Relaxed structures from a DFT study of an O vacancy in amorphous Ga-Zn oxide (Ga:Zn = 1:5)

They can include metastable forms and reference structures, such as a clean host or a free molecule. Learned potentials proposed many of the starting structures, and made any amorphous part.

A periodic cell (Ga12O77Zn60), relaxed in HSE06:
149
Lattice="12.244 0 0 0 12.244 0 0 0 12.244" pbc="T T T"
O 2.641 9.75 0.049
Ga 0.996 3.547 0.232
O 5.013 12.1 0.213
Ga 3.796 8.328 0.331
O 10.256 9.971 0.258
Zn 7.676 2.389 0.391
Zn 5.761 10.293 0.392
O 0.913 5.324 0.637
Ga 8.753 9.02 0.688
O 0.041 0.311 0.777
O 9.51 2.388 0.99
Zn 2.763 5.815 1.143
Zn 5.859 4.375 1.175
Zn 11.497 6.252 1.301
O 9.7 5.568 1.482
O 5.167 8.861 1.603
Zn 11.195 11.174 1.612
O 3.134 1.365 1.783
O 0.557 2.79 1.815
O 4.069 4.645 1.806
Ga 1.236 1.07 1.934
O 2.706 7.663 1.902
O 0.219 9.714 1.877
Zn 2.122 9.778 1.941
Zn 5.213 0.762 1.961
O 6.321 2.473 1.965
O 9.404 11.951 2.04
O 6.476 5.967 2.464
O 8.198 9.031 2.484
Ga 9.491 1.5 2.561
Zn 6.579 7.894 2.678
Zn 3.468 3.027 2.827
Zn 8.416 5.634 2.873
O 6 11.485 2.899
O 12.173 6.792 3.046
Zn 7.936 11.006 2.988
Zn 4.89 9.885 3.269
Zn 11.659 8.805 3.391
Zn 4.896 5.391 3.482
Zn 1.821 7.139 3.53
O 3.086 10.459 3.48
O 1.04 0.323 3.571
Zn 0.09 3.525 3.572
O 10.806 2.095 3.695
O 8.154 1.601 3.835
Ga 6.752 2.859 3.908
O 2 3.681 3.982
O 5.004 3.519 4.141
O 7.933 4.275 4.322
Zn 9.388 8.701 4.266
Zn 2.712 0.042 4.399
Zn 10.807 6.402 4.383
O 8.85 6.789 4.432
O 5.934 8.63 4.46
O 4.37 0.932 4.642
O 3.427 6.233 4.565
Zn 11.896 0.872 4.744
Zn 9.622 3.345 4.795
O 11.166 4.531 4.787
O 1.02 8.511 4.783
Zn 5.959 12.029 4.845
O 7.834 11.324 4.942
Zn 2.402 9.779 5.16
Ga 2.648 4.716 5.293
Zn 8.927 0.602 5.458
Zn 4.766 7.511 5.576
Zn 7.656 5.759 5.659
Zn 7.019 9.689 5.821
O 6.506 2.296 5.928
O 10.703 12.147 5.947
Ga 4.659 2.191 5.964
O 2.124 11.439 6.205
O 0.401 1.859 6.276
O 3.567 8.795 6.331
O 8.829 9.098 6.317
O 11.279 6.904 6.35
Ga 0.182 8.331 6.387
O 9.335 2.363 6.461
O 3.643 3.657 6.513
O 5.6 10.91 6.499
Zn 11.643 4.909 6.637
O 5.858 6.183 6.557
O 1.384 4.959 6.657
Zn 10.004 10.601 6.865
Zn 0.4 11.905 7.03
Zn 1.71 2.909 7.097
Zn 9.638 7.539 7.218
O 11.862 9.906 7.168
Zn 3.767 11.254 7.221
Ga 7.698 2.461 7.343
O 8.479 6.037 7.447
O 4.424 0.987 7.49
Zn 11.053 1.986 7.453
Zn 4.631 5.077 7.606
Zn 6.165 12.182 7.851
O 7.829 0.786 8.039
O 1.165 7.955 7.99
Ga 2.982 8.488 8.009
O 10.943 3.922 8.15
Zn 1.701 6.039 8.224
Zn 6.842 6.787 8.258
O 3.56 6.793 8.427
O 11.974 0.586 8.649
O 7.487 3.629 8.699
Zn 9.114 4.691 8.737
O 9.59 10.973 8.825
O 2.106 2.578 8.889
O 3.412 10.02 8.922
O 6.92 8.649 8.995
Zn 11.938 9.026 8.985
O 10.19 8.147 9.067
Zn 8.609 9.426 9.079
Zn 3.724 1.502 9.204
O 4.403 4.441 9.392
Zn 5.305 9.719 9.602
O 5.891 11.515 9.632
Zn 8.718 0.415 9.656
Zn 0.921 1.439 9.948
O 1.099 5.277 9.861
Zn 11.237 11.478 9.897
Zn 11.606 4.297 9.958
O 6.321 6.136 10.017
Zn 2.674 3.987 10.091
Zn 6.162 3.906 10.162
Zn 4.404 6.323 10.19
O 0.343 10.14 10.409
O 2.509 0.405 10.543
O 9.897 5.207 10.48
O 5.012 2.025 10.607
Zn 10.179 7.148 10.723
Zn 2.299 10.735 10.657
Zn 6.859 7.756 10.936
O 10.143 0.359 10.987
Ga 5.921 0.477 10.977
O 12.146 2.805 11.131
Zn 1.197 6.565 11.306
O 5.176 8.718 11.265
O 7.637 0.903 11.386
O 3.173 6.779 11.615
O 2.656 3.236 11.845
O 11.789 7.411 11.818
O 8.53 7.507 11.864
Zn 3.447 1.437 11.991
O 7.098 4.156 11.964
Zn 8.752 5.225 12.105
Zn 10.985 1.616 12.207
Zn 12.096 9.3 12.165
O 7.606 10.262 12.17
Zn 8.894 11.721 12.238

A periodic cell (Ga12O77Zn60), relaxed in r2SCAN:
149
Lattice="12.244 0 0 0 12.244 0 0 0 12.244" pbc="T T T"
O 2.627 9.759 0.005
Zn 11.02 1.64 0.112
O 5.021 12.073 0.227
Zn 7.764 2.443 0.258
Ga 1.011 3.554 0.279
Ga 3.792 8.343 0.291
O 10.29 9.97 0.304
Zn 5.799 10.279 0.353
Ga 8.745 9.033 0.563
O 0.922 5.342 0.67
O 0.057 0.281 0.89
O 9.478 2.36 1.106
Zn 5.847 4.44 1.101
Zn 2.769 5.828 1.173
Zn 11.494 6.265 1.283
O 9.701 5.614 1.505
O 5.12 8.916 1.591
Zn 11.162 11.157 1.704
O 3.183 1.361 1.833
O 6.317 2.479 1.826
O 0.539 2.769 1.845
O 4.106 4.674 1.836
O 0.306 9.78 1.839
O 2.707 7.695 1.894
Zn 2.208 9.855 1.923
Zn 5.273 0.716 1.961
Ga 1.268 1.059 2.012
O 9.358 11.92 2.064
O 8.097 8.963 2.339
O 6.528 5.941 2.483
Zn 6.456 7.859 2.58
Ga 9.381 1.432 2.672
Zn 3.474 3.051 2.817
O 6.104 11.468 2.933
Zn 8.506 5.787 3.02
O 12.179 6.833 3.041
Zn 8.078 10.871 3.107
Zn 11.904 8.79 3.342
Zn 4.918 9.931 3.299
Zn 4.931 5.414 3.51
Zn 1.864 7.119 3.52
O 3.113 10.533 3.514
Ga 6.793 2.934 3.605
Zn 0.071 3.453 3.618
O 1.155 0.486 3.73
O 10.743 2.021 3.745
Zn 9.177 8.087 3.74
O 2.007 3.768 3.914
O 8.009 1.598 3.968
O 10.317 9.584 4.025
O 5.111 3.515 4.167
O 7.96 4.311 4.278
Zn 10.721 6.323 4.286
O 5.942 8.611 4.432
Zn 2.845 0.131 4.492
O 3.449 6.25 4.537
O 4.555 0.991 4.729
O 11.099 4.505 4.721
Zn 9.587 3.253 4.847
O 1.067 8.475 4.807
Zn 6.087 12.018 4.841
Zn 11.928 0.937 4.857
O 7.947 11.265 5.056
Zn 2.377 9.832 5.181
Ga 2.589 4.769 5.287
Zn 4.744 7.53 5.559
Zn 7.003 9.614 5.862
Zn 10.114 10.212 5.855
Zn 8.918 0.479 5.953
Ga 4.792 2.338 6.005
Zn 7.173 4.948 5.973
O 10.789 12.081 5.971
O 0.24 2.325 6.163
O 11.216 6.825 6.226
O 3.539 8.798 6.333
O 2.075 11.479 6.255
Ga 0.199 8.173 6.397
O 6.443 3.089 6.498
O 3.56 3.672 6.489
O 5.576 10.89 6.463
O 9.348 2.377 6.575
Zn 11.665 4.765 6.567
O 1.366 5.114 6.633
O 5.709 6.139 6.578
O 8.689 8.989 6.591
O 11.744 9.77 7.022
Zn 1.723 2.901 7.114
Zn 9.561 7.306 7.139
Zn 0.236 11.657 7.076
Zn 3.753 11.285 7.227
O 8.349 5.8 7.379
O 4.487 1.045 7.487
Zn 11.106 2.054 7.561
Ga 7.777 2.486 7.608
Zn 4.492 5.067 7.653
Zn 6.144 12.153 7.829
O 7.88 0.665 7.864
O 1.128 7.955 8.025
Ga 2.952 8.491 8.02
O 10.981 3.982 8.207
Zn 6.796 6.825 8.158
Zn 1.657 6.041 8.286
O 3.529 6.802 8.486
O 12.016 0.599 8.602
Zn 8.62 9.446 8.626
Zn 9.166 4.726 8.836
O 2.12 2.591 8.904
O 10.152 8.018 8.944
O 6.869 8.66 8.889
Zn 11.761 9.094 8.926
O 3.398 10.045 8.91
O 9.577 10.944 9.098
Zn 3.751 1.52 9.21
O 7.789 3.392 9.159
O 4.422 4.426 9.44
Zn 5.304 9.724 9.56
O 5.859 11.538 9.614
Zn 8.684 0.31 9.675
O 1.134 5.26 9.927
O 6.356 6.134 9.946
Zn 0.92 1.437 9.968
Zn 11.633 4.3 10.029
Zn 11.229 11.532 9.956
Zn 2.697 3.98 10.152
Zn 6.207 3.964 10.177
Zn 4.446 6.341 10.208
O 0.339 10.147 10.336
O 2.515 0.419 10.555
O 9.964 5.246 10.552
Zn 2.294 10.743 10.6
O 4.993 2.028 10.654
Zn 10.233 7.196 10.672
Zn 6.918 7.805 10.79
Ga 5.915 0.48 10.987
O 10.201 0.462 11.059
O 12.174 2.789 11.18
O 5.199 8.709 11.233
O 7.649 0.907 11.326
Zn 1.21 6.598 11.328
O 3.196 6.764 11.63
O 8.538 7.5 11.785
O 11.811 7.456 11.828
O 2.689 3.251 11.918
Zn 3.456 1.435 12.021
O 7.128 4.227 11.973
Zn 8.749 5.336 12.126
Zn 12.149 9.36 12.138
O 7.623 10.309 12.099
Zn 8.944 11.744 12.228

A periodic cell (Ga12O77Zn60), relaxed in HSE06:
149
Lattice="12.244 0 0 0 12.244 0 0 0 12.244" pbc="T T T"
O 2.648 9.761 0.003
Zn 11.01 1.642 0.104
O 5.029 12.064 0.239
Zn 7.756 2.443 0.258
Ga 1 3.557 0.276
Ga 3.794 8.341 0.29
O 10.283 9.967 0.321
Zn 5.797 10.27 0.351
Ga 8.74 9.038 0.57
O 0.922 5.341 0.663
O 0.047 0.299 0.905
O 9.468 2.354 1.104
Zn 5.861 4.438 1.117
Zn 2.777 5.825 1.151
Zn 11.498 6.268 1.282
O 9.708 5.605 1.503
O 5.118 8.91 1.59
Zn 11.162 11.163 1.7
O 3.17 1.363 1.829
O 6.317 2.484 1.833
O 0.543 2.783 1.846
O 4.104 4.671 1.825
O 0.311 9.786 1.829
O 2.716 7.685 1.889
Zn 2.211 9.855 1.91
Zn 5.273 0.716 1.96
Ga 1.259 1.075 2.019
O 9.352 11.927 2.067
O 8.094 8.969 2.341
O 6.522 5.944 2.486
Zn 6.456 7.863 2.586
Ga 9.377 1.435 2.67
Zn 3.464 3.057 2.808
O 6.093 11.472 2.947
Zn 8.503 5.769 3.01
O 12.184 6.837 3.039
Zn 8.064 10.887 3.104
Zn 11.924 8.794 3.332
Zn 4.915 9.927 3.291
Zn 4.92 5.4 3.5
Zn 1.872 7.123 3.516
O 3.111 10.528 3.512
Ga 6.789 2.938 3.61
Zn 0.069 3.457 3.618
O 1.153 0.501 3.731
O 10.739 2.018 3.739
Zn 9.177 8.1 3.744
O 2.006 3.772 3.92
O 8.009 1.612 3.956
O 10.341 9.575 4.024
O 5.111 3.514 4.163
O 7.954 4.31 4.283
Zn 10.739 6.313 4.287
O 5.939 8.611 4.436
Zn 2.838 0.124 4.488
O 3.449 6.242 4.541
O 4.548 0.995 4.746
O 11.091 4.493 4.725
Zn 9.578 3.238 4.845
O 1.075 8.47 4.809
Zn 6.083 12.023 4.848
Zn 11.922 0.946 4.856
O 7.949 11.275 5.056
Zn 2.38 9.829 5.178
Ga 2.598 4.763 5.287
Zn 4.742 7.527 5.561
Zn 10.134 10.203 5.844
Zn 7.011 9.627 5.852
Zn 8.93 0.459 5.989
Ga 4.79 2.33 6.018
Zn 7.175 4.953 5.979
O 10.801 12.074 5.975
O 0.249 2.315 6.175
O 11.229 6.824 6.227
O 3.544 8.802 6.334
O 2.08 11.473 6.253
Ga 0.204 8.173 6.389
O 6.439 3.084 6.498
O 3.567 3.67 6.487
O 5.586 10.899 6.47
O 9.344 2.37 6.58
Zn 11.677 4.755 6.559
O 1.378 5.097 6.636
O 5.71 6.141 6.587
O 8.696 8.99 6.583
O 11.756 9.763 7.021
Zn 1.731 2.91 7.12
Zn 9.572 7.307 7.132
Zn 0.24 11.655 7.083
Zn 3.757 11.275 7.221
O 8.355 5.809 7.379
O 4.483 1.041 7.495
Zn 11.112 2.053 7.559
Ga 7.773 2.486 7.602
Zn 4.495 5.06 7.656
Zn 6.137 12.156 7.846
O 7.87 0.672 7.868
O 1.136 7.955 8.011
Ga 2.954 8.49 8.012
O 10.987 3.979 8.203
Zn 6.803 6.831 8.156
Zn 1.658 6.046 8.28
O 3.525 6.804 8.475
O 12.016 0.595 8.611
Zn 8.637 9.436 8.614
Zn 9.178 4.72 8.825
O 2.124 2.59 8.908
O 10.162 8.016 8.943
O 6.877 8.662 8.89
Zn 11.774 9.083 8.918
O 3.402 10.032 8.907
O 7.788 3.401 9.141
O 9.558 10.951 9.099
Zn 3.74 1.501 9.218
O 4.43 4.438 9.451
Zn 5.31 9.723 9.565
O 5.851 11.539 9.627
Zn 8.664 0.303 9.687
O 1.138 5.261 9.918
O 6.354 6.147 9.942
Zn 11.207 11.533 9.95
Zn 0.921 1.444 9.968
Zn 11.637 4.304 10.023
Zn 2.705 3.974 10.155
Zn 6.234 4.017 10.169
Zn 4.441 6.358 10.195
O 0.323 10.145 10.335
O 9.966 5.25 10.542
O 2.497 0.41 10.56
Zn 2.28 10.736 10.601
O 4.963 2.008 10.668
Zn 10.225 7.197 10.673
Zn 6.925 7.811 10.786
Ga 5.9 0.478 10.998
O 10.185 0.455 11.067
O 12.166 2.796 11.181
O 5.202 8.702 11.235
O 7.632 0.908 11.326
Zn 1.208 6.587 11.325
O 3.197 6.772 11.624
O 8.541 7.512 11.789
O 11.812 7.455 11.819
O 2.67 3.251 11.918
Zn 3.441 1.437 12.019
O 7.133 4.233 11.974
Zn 8.765 5.329 12.123
Zn 12.127 9.355 12.136
O 7.621 10.308 12.106
Zn 8.932 11.748 12.241
